Relaxed structures from a DFT study of N2O adsorbed on Ir(111) precovered with 2.9 CH2CHCH2 per nm²

They can include metastable forms and reference structures, such as a clean host or a free molecule. Learned potentials proposed many of the starting structures, and made any amorphous part.

A slab (C9H15Ir96N2O), relaxed in rev-vdW-DF2 with the first 64 atoms held:
123
Lattice="10.9144 0 0 -5.4572 9.4522 0 0 0 27.5" pbc="T T F"
Ir 1.364 0.788 6
Ir 4.093 0.788 6
Ir 6.822 0.788 6
Ir 9.55 0.788 6
Ir 0 3.151 6
Ir 2.729 3.151 6
Ir 5.457 3.151 6
Ir 8.186 3.151 6
Ir -1.364 5.514 6
Ir 1.364 5.514 6
Ir 4.093 5.514 6
Ir 6.822 5.514 6
Ir -2.729 7.877 6
Ir 0 7.877 6
Ir 2.729 7.877 6
Ir 5.457 7.877 6
Ir 0 0 8.228
Ir 2.729 0 8.228
Ir 5.457 0 8.228
Ir 8.186 0 8.228
Ir -1.364 2.363 8.228
Ir 1.364 2.363 8.228
Ir 4.093 2.363 8.228
Ir 6.822 2.363 8.228
Ir -2.729 4.726 8.228
Ir 0 4.726 8.228
Ir 2.729 4.726 8.228
Ir 5.457 4.726 8.228
Ir -4.093 7.089 8.228
Ir -1.364 7.089 8.228
Ir 1.364 7.089 8.228
Ir 4.093 7.089 8.228
Ir 0 1.575 10.456
Ir 2.729 1.575 10.456
Ir 5.457 1.575 10.456
Ir 8.186 1.575 10.456
Ir -1.364 3.938 10.456
Ir 1.364 3.938 10.456
Ir 4.093 3.938 10.456
Ir 6.822 3.938 10.456
Ir -2.729 6.301 10.456
Ir 0 6.301 10.456
Ir 2.729 6.301 10.456
Ir 5.457 6.301 10.456
Ir -4.093 8.665 10.456
Ir -1.364 8.665 10.456
Ir 1.364 8.665 10.456
Ir 4.093 8.665 10.456
Ir 1.364 0.788 12.684
Ir 4.093 0.788 12.684
Ir 6.822 0.788 12.684
Ir 9.55 0.788 12.684
Ir 0 3.151 12.684
Ir 2.729 3.151 12.684
Ir 5.457 3.151 12.684
Ir 8.186 3.151 12.684
Ir -1.364 5.514 12.684
Ir 1.364 5.514 12.684
Ir 4.093 5.514 12.684
Ir 6.822 5.514 12.684
Ir -2.729 7.877 12.684
Ir 0 7.877 12.684
Ir 2.729 7.877 12.684
Ir 5.457 7.877 12.684
Ir 2.734 0.007 14.931
Ir -1.365 2.364 14.923
Ir 1.378 2.361 14.891
Ir 4.092 2.377 14.923
Ir 6.835 2.355 14.879
Ir -2.72 4.721 14.9
Ir -0.004 4.715 14.913
Ir 2.741 4.737 14.906
Ir 5.451 4.718 14.917
Ir -4.081 7.089 14.921
Ir -1.36 7.073 14.889
Ir 1.39 7.089 14.916
Ir 4.096 7.087 14.915
Ir 0.016 9.443 14.896
Ir 2.74 9.441 14.912
Ir 5.46 9.433 14.927
Ir 0.023 1.586 17.033
Ir 5.47 1.56 17.035
Ir 1.359 3.931 17.039
Ir 6.824 3.905 17.038
Ir 0.026 6.304 17.043
Ir 5.484 6.298 17.047
Ir -1.32 8.63 17.046
Ir -2.7 6.285 17.138
Ir -4.067 8.651 17.145
Ir 4.132 8.669 17.146
Ir 2.739 1.536 17.164
Ir 8.17 1.545 17.163
Ir 2.753 6.297 17.15
Ir 1.338 8.665 17.169
Ir -1.342 3.918 17.296
Ir 4.12 3.919 17.267
C 8.182 0.682 19.163
N 2.584 1.307 19.155
C 2.933 5.881 19.24
C -2.509 5.956 19.242
O -3.912 8.744 19.193
C 1.517 9.256 19.21
C 3.997 9.359 19.166
C 3.208 4.433 19.265
C -2.233 4.51 19.295
H 10.335 0.504 19.443
C -0.934 3.935 19.42
C 4.51 3.869 19.398
H 2.366 3.756 19.466
H 7.823 3.857 19.503
H 6.066 0.32 19.553
H 3.761 6.476 19.648
H -1.686 6.577 19.621
H 5.335 4.532 19.68
H -0.101 4.598 19.674
H 1.979 6.148 19.717
H -3.46 6.254 19.699
N 2.099 0.387 19.784
H 8.15 1.576 19.812
H 4.583 2.84 19.758
H -0.839 2.921 19.818
H 1.66 8.327 19.786
H 3.983 8.446 19.784

A slab (C9H15Ir96N2O), relaxed in rev-vdW-DF2 with the first 64 atoms held:
123
Lattice="10.9144 0 0 -5.4572 9.4522 0 0 0 27.5" pbc="T T F"
Ir 1.364 0.788 6
Ir 4.093 0.788 6
Ir 6.822 0.788 6
Ir 9.55 0.788 6
Ir 0 3.151 6
Ir 2.729 3.151 6
Ir 5.457 3.151 6
Ir 8.186 3.151 6
Ir -1.364 5.514 6
Ir 1.364 5.514 6
Ir 4.093 5.514 6
Ir 6.822 5.514 6
Ir -2.729 7.877 6
Ir 0 7.877 6
Ir 2.729 7.877 6
Ir 5.457 7.877 6
Ir 0 0 8.228
Ir 2.729 0 8.228
Ir 5.457 0 8.228
Ir 8.186 0 8.228
Ir -1.364 2.363 8.228
Ir 1.364 2.363 8.228
Ir 4.093 2.363 8.228
Ir 6.822 2.363 8.228
Ir -2.729 4.726 8.228
Ir 0 4.726 8.228
Ir 2.729 4.726 8.228
Ir 5.457 4.726 8.228
Ir -4.093 7.089 8.228
Ir -1.364 7.089 8.228
Ir 1.364 7.089 8.228
Ir 4.093 7.089 8.228
Ir 0 1.575 10.456
Ir 2.729 1.575 10.456
Ir 5.457 1.575 10.456
Ir 8.186 1.575 10.456
Ir -1.364 3.938 10.456
Ir 1.364 3.938 10.456
Ir 4.093 3.938 10.456
Ir 6.822 3.938 10.456
Ir -2.729 6.301 10.456
Ir 0 6.301 10.456
Ir 2.729 6.301 10.456
Ir 5.457 6.301 10.456
Ir -4.093 8.665 10.456
Ir -1.364 8.665 10.456
Ir 1.364 8.665 10.456
Ir 4.093 8.665 10.456
Ir 1.364 0.788 12.684
Ir 4.093 0.788 12.684
Ir 6.822 0.788 12.684
Ir 9.55 0.788 12.684
Ir 0 3.151 12.684
Ir 2.729 3.151 12.684
Ir 5.457 3.151 12.684
Ir 8.186 3.151 12.684
Ir -1.364 5.514 12.684
Ir 1.364 5.514 12.684
Ir 4.093 5.514 12.684
Ir 6.822 5.514 12.684
Ir -2.729 7.877 12.684
Ir 0 7.877 12.684
Ir 2.729 7.877 12.684
Ir 5.457 7.877 12.684
Ir 2.733 0.008 14.932
Ir -1.349 2.367 14.883
Ir 1.379 2.361 14.908
Ir 4.097 2.36 14.911
Ir 6.823 2.376 14.898
Ir 0.011 4.723 14.921
Ir 2.732 4.714 14.921
Ir 5.457 4.711 14.911
Ir 8.183 4.705 14.922
Ir -4.091 7.086 14.901
Ir -1.35 7.073 14.887
Ir 1.363 7.083 14.917
Ir 4.085 7.085 14.897
Ir 0.027 9.441 14.903
Ir 2.729 9.441 14.919
Ir 5.462 9.437 14.922
Ir -0.028 1.564 17.036
Ir 5.479 1.554 17.036
Ir 8.199 1.609 17.046
Ir -2.739 6.31 17.034
Ir 2.729 6.268 17.042
Ir 5.449 6.318 17.047
Ir -1.33 8.633 17.047
Ir 1.38 3.896 17.14
Ir 4.089 3.924 17.14
Ir -0.038 6.309 17.139
Ir -4.088 8.643 17.129
Ir 2.743 1.528 17.167
Ir -1.328 3.923 17.187
Ir 4.097 8.67 17.152
Ir 6.842 3.944 17.279
Ir 1.373 8.67 17.274
N 2.691 1.189 19.147
C 0.84 3.78 19.191
C 4.393 3.962 19.247
C -0.521 4.38 19.17
C -0.485 5.871 19.188
O -3.96 8.713 19.187
C 5.749 4.508 19.279
C 2.376 8.152 19.286
C 3.753 8.662 19.255
C 6.938 3.741 19.427
H 5.841 5.595 19.429
C 1.206 8.956 19.413
H 0.864 2.743 19.548
H -1.432 6.337 19.502
H 2.266 7.072 19.46
H 9.313 0.236 19.633
H 4.286 2.941 19.638
H 6.797 0.553 19.692
H 6.837 2.699 19.744
H 1.583 4.38 19.742
H 3.65 4.64 19.684
H 4.494 7.996 19.715
N 2.162 0.294 19.774
H -1.256 3.888 19.828
H 7.813 4.253 19.827
H 0.345 6.278 19.792
H 0.288 8.506 19.796

A slab (C9H15Ir96N2O), relaxed in rev-vdW-DF2 with the first 64 atoms held:
123
Lattice="10.9144 0 0 -5.4572 9.4522 0 0 0 27.5" pbc="T T F"
Ir 1.364 0.788 6
Ir 4.093 0.788 6
Ir 6.822 0.788 6
Ir 9.55 0.788 6
Ir 0 3.151 6
Ir 2.729 3.151 6
Ir 5.457 3.151 6
Ir 8.186 3.151 6
Ir -1.364 5.514 6
Ir 1.364 5.514 6
Ir 4.093 5.514 6
Ir 6.822 5.514 6
Ir -2.729 7.877 6
Ir 0 7.877 6
Ir 2.729 7.877 6
Ir 5.457 7.877 6
Ir 0 0 8.228
Ir 2.729 0 8.228
Ir 5.457 0 8.228
Ir 8.186 0 8.228
Ir -1.364 2.363 8.228
Ir 1.364 2.363 8.228
Ir 4.093 2.363 8.228
Ir 6.822 2.363 8.228
Ir -2.729 4.726 8.228
Ir 0 4.726 8.228
Ir 2.729 4.726 8.228
Ir 5.457 4.726 8.228
Ir -4.093 7.089 8.228
Ir -1.364 7.089 8.228
Ir 1.364 7.089 8.228
Ir 4.093 7.089 8.228
Ir 0 1.575 10.456
Ir 2.729 1.575 10.456
Ir 5.457 1.575 10.456
Ir 8.186 1.575 10.456
Ir -1.364 3.938 10.456
Ir 1.364 3.938 10.456
Ir 4.093 3.938 10.456
Ir 6.822 3.938 10.456
Ir -2.729 6.301 10.456
Ir 0 6.301 10.456
Ir 2.729 6.301 10.456
Ir 5.457 6.301 10.456
Ir -4.093 8.665 10.456
Ir -1.364 8.665 10.456
Ir 1.364 8.665 10.456
Ir 4.093 8.665 10.456
Ir 1.364 0.788 12.684
Ir 4.093 0.788 12.684
Ir 6.822 0.788 12.684
Ir 9.55 0.788 12.684
Ir 0 3.151 12.684
Ir 2.729 3.151 12.684
Ir 5.457 3.151 12.684
Ir 8.186 3.151 12.684
Ir -1.364 5.514 12.684
Ir 1.364 5.514 12.684
Ir 4.093 5.514 12.684
Ir 6.822 5.514 12.684
Ir -2.729 7.877 12.684
Ir 0 7.877 12.684
Ir 2.729 7.877 12.684
Ir 5.457 7.877 12.684
Ir 2.72 0.003 14.936
Ir 8.184 0.002 14.919
Ir 1.383 2.348 14.895
Ir 9.549 2.349 14.913
Ir 4.098 2.362 14.925
Ir 6.833 2.356 14.889
Ir -2.73 4.733 14.901
Ir 0.009 4.723 14.892
Ir 2.742 4.718 14.901
Ir 5.449 4.707 14.911
Ir -4.077 7.092 14.921
Ir -1.376 7.09 14.894
Ir 1.364 7.112 14.922
Ir 4.099 7.087 14.875
Ir -5.436 9.446 14.912
Ir 0.003 9.439 14.899
Ir 5.478 1.561 17.037
Ir 6.847 3.932 17.047
Ir 1.339 3.956 17.046
Ir 5.429 6.288 17.047
Ir 4.125 8.632 17.045
Ir -1.332 8.659 17.046
Ir 0.009 1.586 17.06
Ir -1.351 3.934 17.07
Ir -0.002 6.282 17.065
Ir 2.749 6.298 17.055
Ir 2.739 1.585 17.164
Ir 8.215 1.577 17.174
Ir -2.717 6.272 17.172
Ir 4.119 3.947 17.299
Ir 1.377 8.637 17.288
Ir -4.098 8.653 17.307
C 6.888 0.269 19.3
C 8.018 1.214 19.266
C 2.941 1.979 19.257
C 3.25 3.424 19.295
C -2.933 6.616 19.264
C -3.249 8.057 19.305
C 4.563 3.967 19.417
C 1.554 8.307 19.42
C -4.566 8.591 19.421
H 5.9 0.702 19.502
H 2.412 4.098 19.506
H -2.41 8.725 19.536
H 8.955 0.786 19.648
H 7.169 5.98 19.646
H 5.529 7.9 19.642
H 3.755 1.363 19.668
H 1.988 1.746 19.747
H 5.391 3.298 19.674
H -1.979 6.372 19.748
H 2.533 7.891 19.681
H 0.751 0.142 19.829
H 7.799 2.175 19.752
H 4.674 4.988 19.792
H 0.706 7.73 19.797
O -0.353 2.819 20.792
N -0.131 3.987 20.791
N 0.084 5.102 20.778

A slab (C9H15Ir96N2O), relaxed in rev-vdW-DF2 with the first 64 atoms held:
123
Lattice="10.9144 0 0 -5.4572 9.4522 0 0 0 27.5" pbc="T T F"
Ir 1.364 0.788 6
Ir 4.093 0.788 6
Ir 6.822 0.788 6
Ir 9.55 0.788 6
Ir 0 3.151 6
Ir 2.729 3.151 6
Ir 5.457 3.151 6
Ir 8.186 3.151 6
Ir -1.364 5.514 6
Ir 1.364 5.514 6
Ir 4.093 5.514 6
Ir 6.822 5.514 6
Ir -2.729 7.877 6
Ir 0 7.877 6
Ir 2.729 7.877 6
Ir 5.457 7.877 6
Ir 0 0 8.228
Ir 2.729 0 8.228
Ir 5.457 0 8.228
Ir 8.186 0 8.228
Ir -1.364 2.363 8.228
Ir 1.364 2.363 8.228
Ir 4.093 2.363 8.228
Ir 6.822 2.363 8.228
Ir -2.729 4.726 8.228
Ir 0 4.726 8.228
Ir 2.729 4.726 8.228
Ir 5.457 4.726 8.228
Ir -4.093 7.089 8.228
Ir -1.364 7.089 8.228
Ir 1.364 7.089 8.228
Ir 4.093 7.089 8.228
Ir 0 1.575 10.456
Ir 2.729 1.575 10.456
Ir 5.457 1.575 10.456
Ir 8.186 1.575 10.456
Ir -1.364 3.938 10.456
Ir 1.364 3.938 10.456
Ir 4.093 3.938 10.456
Ir 6.822 3.938 10.456
Ir -2.729 6.301 10.456
Ir 0 6.301 10.456
Ir 2.729 6.301 10.456
Ir 5.457 6.301 10.456
Ir -4.093 8.665 10.456
Ir -1.364 8.665 10.456
Ir 1.364 8.665 10.456
Ir 4.093 8.665 10.456
Ir 1.364 0.788 12.684
Ir 4.093 0.788 12.684
Ir 6.822 0.788 12.684
Ir 9.55 0.788 12.684
Ir 0 3.151 12.684
Ir 2.729 3.151 12.684
Ir 5.457 3.151 12.684
Ir 8.186 3.151 12.684
Ir -1.364 5.514 12.684
Ir 1.364 5.514 12.684
Ir 4.093 5.514 12.684
Ir 6.822 5.514 12.684
Ir -2.729 7.877 12.684
Ir 0 7.877 12.684
Ir 2.729 7.877 12.684
Ir 5.457 7.877 12.684
Ir 2.734 0.007 14.936
Ir 8.183 0.003 14.916
Ir 1.372 2.369 14.916
Ir 4.096 2.353 14.892
Ir 6.836 2.365 14.923
Ir 9.54 2.351 14.898
Ir 0.006 4.729 14.917
Ir 2.719 4.722 14.888
Ir 5.465 4.728 14.916
Ir 8.177 4.717 14.882
Ir -1.35 7.075 14.915
Ir 1.358 7.089 14.926
Ir 4.1 7.071 14.908
Ir 6.817 7.09 14.924
Ir -5.442 9.442 14.893
Ir 0.022 9.444 14.887
Ir -0.018 1.579 17.033
Ir 5.439 1.581 17.036
Ir -1.393 3.922 17.038
Ir 4.066 3.914 17.045
Ir -2.697 6.298 17.035
Ir 2.757 6.298 17.036
Ir 4.119 8.65 17.037
Ir 1.36 3.924 17.146
Ir -1.32 8.645 17.056
Ir -4.094 8.675 17.125
Ir 2.749 1.554 17.193
Ir 6.814 3.939 17.158
Ir 1.375 8.666 17.158
Ir 8.206 1.563 17.298
Ir -0.006 6.278 17.303
Ir 5.447 6.294 17.28
N 2.61 1.287 19.171
O -4.045 8.809 19.187
C 7.413 1.006 19.307
C 1.184 4.225 19.25
C 6.6 4.319 19.251
C 0.865 5.663 19.305
C 6.335 5.77 19.274
C 1.615 9.021 19.253
C 8.746 1.5 19.4
C -0.458 6.185 19.419
C 5.039 6.347 19.408
H 1.696 6.34 19.535
H 7.186 6.436 19.475
H 9.557 0.793 19.608
H 6.594 1.685 19.569
H 0.381 3.58 19.633
H 5.755 3.728 19.636
H -1.267 5.481 19.641
H 2.426 8.385 19.636
H 2.145 3.96 19.71
H 4.207 5.691 19.684
N 2.058 0.405 19.792
H 8.916 2.501 19.803
H 7.535 4.053 19.76
H -0.61 7.182 19.839
H 4.977 7.375 19.773
H 0.665 8.803 19.756

A slab (C9H15Ir96N2O), relaxed in rev-vdW-DF2 with the first 64 atoms held:
123
Lattice="10.9144 0 0 -5.4572 9.4522 0 0 0 27.5" pbc="T T F"
Ir 1.364 0.788 6
Ir 4.093 0.788 6
Ir 6.822 0.788 6
Ir 9.55 0.788 6
Ir 0 3.151 6
Ir 2.729 3.151 6
Ir 5.457 3.151 6
Ir 8.186 3.151 6
Ir -1.364 5.514 6
Ir 1.364 5.514 6
Ir 4.093 5.514 6
Ir 6.822 5.514 6
Ir -2.729 7.877 6
Ir 0 7.877 6
Ir 2.729 7.877 6
Ir 5.457 7.877 6
Ir 0 0 8.228
Ir 2.729 0 8.228
Ir 5.457 0 8.228
Ir 8.186 0 8.228
Ir -1.364 2.363 8.228
Ir 1.364 2.363 8.228
Ir 4.093 2.363 8.228
Ir 6.822 2.363 8.228
Ir -2.729 4.726 8.228
Ir 0 4.726 8.228
Ir 2.729 4.726 8.228
Ir 5.457 4.726 8.228
Ir -4.093 7.089 8.228
Ir -1.364 7.089 8.228
Ir 1.364 7.089 8.228
Ir 4.093 7.089 8.228
Ir 0 1.575 10.456
Ir 2.729 1.575 10.456
Ir 5.457 1.575 10.456
Ir 8.186 1.575 10.456
Ir -1.364 3.938 10.456
Ir 1.364 3.938 10.456
Ir 4.093 3.938 10.456
Ir 6.822 3.938 10.456
Ir -2.729 6.301 10.456
Ir 0 6.301 10.456
Ir 2.729 6.301 10.456
Ir 5.457 6.301 10.456
Ir -4.093 8.665 10.456
Ir -1.364 8.665 10.456
Ir 1.364 8.665 10.456
Ir 4.093 8.665 10.456
Ir 1.364 0.788 12.684
Ir 4.093 0.788 12.684
Ir 6.822 0.788 12.684
Ir 9.55 0.788 12.684
Ir 0 3.151 12.684
Ir 2.729 3.151 12.684
Ir 5.457 3.151 12.684
Ir 8.186 3.151 12.684
Ir -1.364 5.514 12.684
Ir 1.364 5.514 12.684
Ir 4.093 5.514 12.684
Ir 6.822 5.514 12.684
Ir -2.729 7.877 12.684
Ir 0 7.877 12.684
Ir 2.729 7.877 12.684
Ir 5.457 7.877 12.684
Ir 2.737 0.004 14.906
Ir 8.179 0 14.925
Ir 1.37 2.378 14.905
Ir 4.107 2.369 14.929
Ir 6.834 2.358 14.887
Ir 9.542 2.362 14.936
Ir -2.716 4.721 14.881
Ir 0.015 4.723 14.919
Ir 2.735 4.714 14.916
Ir 5.455 4.728 14.922
Ir -1.35 7.076 14.889
Ir 1.37 7.091 14.941
Ir 4.092 7.071 14.895
Ir 6.805 7.065 14.909
Ir 0.013 9.447 14.888
Ir 5.455 9.449 14.878
Ir 0.024 1.521 17.044
Ir 6.88 3.93 17.044
Ir -2.729 6.3 17.034
Ir -1.364 8.648 17.042
Ir 2.745 1.537 17.13
Ir 5.463 1.574 17.052
Ir 1.374 3.896 17.144
Ir -0.025 6.32 17.147
Ir 2.727 6.299 17.051
Ir 4.14 8.646 17.055
Ir -4.091 8.655 17.053
Ir 8.227 1.584 17.196
Ir 4.131 3.919 17.155
Ir -1.35 3.961 17.183
Ir 1.378 8.638 17.174
Ir 5.471 6.303 17.289
C 0.755 3.721 19.178
C 4.405 4.226 19.247
C -0.564 4.413 19.168
C -0.412 5.895 19.199
C 6.982 0.783 19.279
C 8.207 1.524 19.346
C 4.581 5.687 19.296
C 1.423 8.796 19.31
N 2.832 1.394 19.424
H 6.041 1.351 19.377
C 5.836 6.348 19.423
H 0.697 2.669 19.489
H 3.674 6.274 19.497
H -1.306 6.431 19.549
H 5.298 3.683 19.591
H 9.083 0.98 19.717
H 8.124 2.546 19.725
H 6.714 5.751 19.691
H 2.305 8.281 19.712
H 0.478 8.413 19.704
H 3.507 3.863 19.758
H -1.343 3.994 19.829
H 1.524 4.246 19.773
H 0.478 6.229 19.758
H 5.861 7.376 19.79
N 2.931 0.41 20.024
O -2.399 8.689 20.263

A slab (C9H15Ir96), relaxed in rev-vdW-DF2 with the first 64 atoms held:
120
Lattice="10.9144 0 0 -5.4572 9.4522 0 0 0 27.5" pbc="T T F"
Ir 1.364 0.788 6
Ir 4.093 0.788 6
Ir 6.822 0.788 6
Ir 9.55 0.788 6
Ir 0 3.151 6
Ir 2.729 3.151 6
Ir 5.457 3.151 6
Ir 8.186 3.151 6
Ir -1.364 5.514 6
Ir 1.364 5.514 6
Ir 4.093 5.514 6
Ir 6.822 5.514 6
Ir -2.729 7.877 6
Ir 0 7.877 6
Ir 2.729 7.877 6
Ir 5.457 7.877 6
Ir 0 0 8.228
Ir 2.729 0 8.228
Ir 5.457 0 8.228
Ir 8.186 0 8.228
Ir -1.364 2.363 8.228
Ir 1.364 2.363 8.228
Ir 4.093 2.363 8.228
Ir 6.822 2.363 8.228
Ir -2.729 4.726 8.228
Ir 0 4.726 8.228
Ir 2.729 4.726 8.228
Ir 5.457 4.726 8.228
Ir -4.093 7.089 8.228
Ir -1.364 7.089 8.228
Ir 1.364 7.089 8.228
Ir 4.093 7.089 8.228
Ir 0 1.575 10.456
Ir 2.729 1.575 10.456
Ir 5.457 1.575 10.456
Ir 8.186 1.575 10.456
Ir -1.364 3.938 10.456
Ir 1.364 3.938 10.456
Ir 4.093 3.938 10.456
Ir 6.822 3.938 10.456
Ir -2.729 6.301 10.456
Ir 0 6.301 10.456
Ir 2.729 6.301 10.456
Ir 5.457 6.301 10.456
Ir -4.093 8.665 10.456
Ir -1.364 8.665 10.456
Ir 1.364 8.665 10.456
Ir 4.093 8.665 10.456
Ir 1.364 0.788 12.684
Ir 4.093 0.788 12.684
Ir 6.822 0.788 12.684
Ir 9.55 0.788 12.684
Ir 0 3.151 12.684
Ir 2.729 3.151 12.684
Ir 5.457 3.151 12.684
Ir 8.186 3.151 12.684
Ir -1.364 5.514 12.684
Ir 1.364 5.514 12.684
Ir 4.093 5.514 12.684
Ir 6.822 5.514 12.684
Ir -2.729 7.877 12.684
Ir 0 7.877 12.684
Ir 2.729 7.877 12.684
Ir 5.457 7.877 12.684
Ir 8.181 0.004 14.924
Ir 1.363 2.376 14.901
Ir 4.107 2.363 14.886
Ir 6.839 2.366 14.93
Ir 9.535 2.353 14.908
Ir 0.008 4.729 14.923
Ir 2.718 4.729 14.892
Ir 5.465 4.733 14.924
Ir 8.182 4.716 14.891
Ir -1.343 7.073 14.922
Ir 1.358 7.091 14.934
Ir 4.1 7.071 14.914
Ir 6.815 7.077 14.904
Ir -2.718 9.444 14.894
Ir 0.028 9.443 14.897
Ir 5.456 9.451 14.873
Ir 0.026 1.561 17.047
Ir 5.423 1.588 17.049
Ir -1.385 3.924 17.045
Ir -2.706 6.315 17.038
Ir 2.759 6.302 17.041
Ir 4.147 8.659 17.045
Ir 2.742 1.562 17.073
Ir 4.068 3.911 17.052
Ir -4.081 8.687 17.061
Ir -1.366 8.681 17.065
Ir 1.369 3.909 17.169
Ir 6.819 3.945 17.167
Ir 1.374 8.671 17.157
Ir 8.222 1.566 17.3
Ir -0.009 6.288 17.303
Ir 5.462 6.318 17.302
C 7.388 1.016 19.303
C 1.179 4.244 19.263
C 6.608 4.339 19.256
C 0.853 5.683 19.303
C 6.338 5.792 19.288
C 1.604 9.029 19.252
C 8.715 1.524 19.408
C -0.473 6.197 19.414
C 5.037 6.361 19.421
H 6.559 1.689 19.546
H -3.721 6.446 19.502
H 1.679 6.362 19.541
H 9.529 0.827 19.629
H 5.766 3.747 19.645
H -1.277 5.488 19.636
H 2.419 8.399 19.638
H 0.375 3.602 19.652
H 2.138 4 19.739
H 4.207 5.7 19.689
H 0.653 8.802 19.75
H 8.871 2.529 19.807
H 7.544 4.077 19.767
H -0.632 7.196 19.828
H 4.948 7.384 19.795
